Relaxed point defects in CuIn2PS2 (I-4m2)

Each is one defect in a periodic cell, named by the atoms that it adds and removes. Nearby atoms may have rearranged, and its site needn't be the most stable one. Unless it was free, the lattice is the bulk crystal's, which may come from another functional.

One Cu vacancy (Cu24In50P25S50, charge -1), relaxed in r2SCAN+rVV10:
149
Lattice="-10.062 -10.062 -8.3108 -10.062 10.062 -8.3108 10.062 -10.062 -8.3108" pbc="T T T"
In -8.053 -12.027 -22.334
In -8.054 -8.093 -22.335
P -6.056 -12.084 -20.781
P -10.064 -8.049 -20.803
P -6.056 -8.039 -20.782
In -6.042 -10.062 -19.282
In -10.062 -6.056 -19.284
In -14.083 -6.039 -19.267
In -6.041 -6.037 -19.267
S -4.026 -14.085 -17.779
S -8.054 -10.062 -17.789
S -4.03 -10.062 -17.781
S -12.068 -6.04 -17.78
S -8.056 -6.04 -17.78
S -4.028 -6.038 -17.778
S -16.096 -2.01 -17.769
S -12.078 -2.014 -17.782
S -8.049 -2.015 -17.782
S -4.03 -2.009 -17.768
Cu -4.027 -12.074 -16.622
Cu 0 -12.064 -16.614
Cu -8.054 -8.054 -16.623
Cu -4.027 -8.051 -16.622
Cu -0.001 -8.057 -16.615
Cu -12.073 -4.027 -16.622
Cu -8.052 -4.027 -16.622
Cu -4.029 -4.026 -16.62
Cu -16.098 -0.001 -16.579
Cu -4.027 -0.001 -16.569
S -2.011 -16.1 -15.468
S -6.04 -12.067 -15.46
S -2.014 -12.077 -15.459
S -10.062 -8.053 -15.451
S -6.04 -8.058 -15.46
S -2.015 -8.046 -15.458
S -14.083 -4.028 -15.456
S -10.063 -4.031 -15.455
S -6.042 -4.027 -15.456
S -2.014 -4.023 -15.465
S -18.104 0.002 -15.503
S -14.066 0.002 -15.463
S -10.063 0.001 -15.456
S -6.062 0.001 -15.461
S -2.02 -0.001 -15.504
In -6.042 -14.08 -13.97
In -2.014 -14.102 -13.983
In 2.012 -14.1 -13.983
In -6.056 -10.063 -13.956
In -2.013 -10.062 -13.979
In 2.014 -10.059 -13.979
In -10.063 -6.043 -13.956
In -6.04 -6.044 -13.972
In -2.014 -6.022 -13.981
In 2.013 -6.02 -13.981
In -14.098 -2.009 -13.973
In -10.064 -2.017 -13.969
In -6.029 -2.009 -13.972
In -2.011 -1.966 -14.022
In -14.097 2.011 -13.972
In -10.063 2.017 -13.969
In -6.029 2.01 -13.971
In -2.01 1.967 -14.026
P -4.022 -14.084 -12.466
P -0.001 -14.086 -12.468
P 4.019 -14.082 -12.466
P -4.021 -10.062 -12.466
P 0.001 -10.063 -12.465
P 4.021 -10.061 -12.466
P -12.084 -6.057 -12.455
P -8.041 -6.055 -12.457
P -4.022 -6.04 -12.465
P -0.001 -6.039 -12.467
P 4.021 -6.04 -12.464
P -12.082 -2.019 -12.463
P -8.046 -2.02 -12.462
P -4.009 -2.023 -12.47
P -0.001 -2.014 -12.491
P -12.081 2.022 -12.462
P -8.046 2.022 -12.461
P -4.007 2.022 -12.473
P -8.052 -10.061 -12.436
In -4.04 -12.076 -10.951
In -0.002 -12.08 -10.954
In 0.001 -8.047 -10.953
In -12.072 -4.038 -10.955
In -8.052 -4.038 -10.954
In -4.021 -4.025 -10.954
In 0.001 -4.009 -10.972
In 4.021 -4.024 -10.955
In -12.078 0.001 -10.958
In -8.046 0.001 -10.958
In -4.021 0 -10.971
In -0.001 -0.001 -10.986
In -12.072 4.04 -10.953
In -8.053 4.04 -10.952
In 4.037 -12.075 -10.949
In -12.032 -8.055 -10.899
In -8.092 -8.053 -10.902
In -4.038 -8.05 -10.95
In 4.039 -8.049 -10.949
S 6.033 -8.052 -9.457
S -6.034 -8.049 -9.459
S -2.014 -8.047 -9.471
S 2.015 -8.047 -9.47
S -10.062 -4.004 -9.464
S -6.036 -4.022 -9.467
S -2.005 -4.023 -9.468
S 2.006 -4.023 -9.468
S -10.062 0.002 -9.47
S -6.032 0.001 -9.47
S -2.009 0 -9.478
S -10.063 4.011 -9.462
S -6.035 4.024 -9.468
S -10.062 -8.052 -9.424
S -10.064 8.056 -9.42
Cu -10.061 -6.036 -8.359
Cu -2.003 -10.062 -8.32
Cu 2 -10.063 -8.32
Cu -6.035 -6.036 -8.308
Cu -2.011 -6.036 -8.31
Cu 2.01 -6.036 -8.31
Cu 6.034 -6.037 -8.309
Cu -6.036 -2.011 -8.311
Cu -2.009 -2.009 -8.312
Cu 2.008 -2.009 -8.312
Cu -6.036 2.012 -8.31
Cu -2.009 2.009 -8.312
Cu -10.065 6.04 -8.347
Cu -6.035 6.036 -8.309
S -8.052 -6.037 -7.157
S -8.05 6.04 -7.155
S -4.021 -6.033 -7.145
S 0 -6.03 -7.144
S 4.021 -6.034 -7.144
S -8.048 -2.013 -7.147
S -4.022 -2.004 -7.149
S 0 -2.008 -7.141
S -8.048 2.019 -7.148
S -4.022 2.006 -7.149
In -4.023 -4.017 -5.659
In -4.022 4.018 -5.66
In -0.001 -4.018 -5.645
In -4.007 0.001 -5.645
In 0 0.001 -5.633
P -2.022 -4.003 -4.144
P 2.019 -4.004 -4.144
P -2.012 0.001 -4.126
In -1.972 -2.007 -2.589
In 1.967 -2.007 -2.588
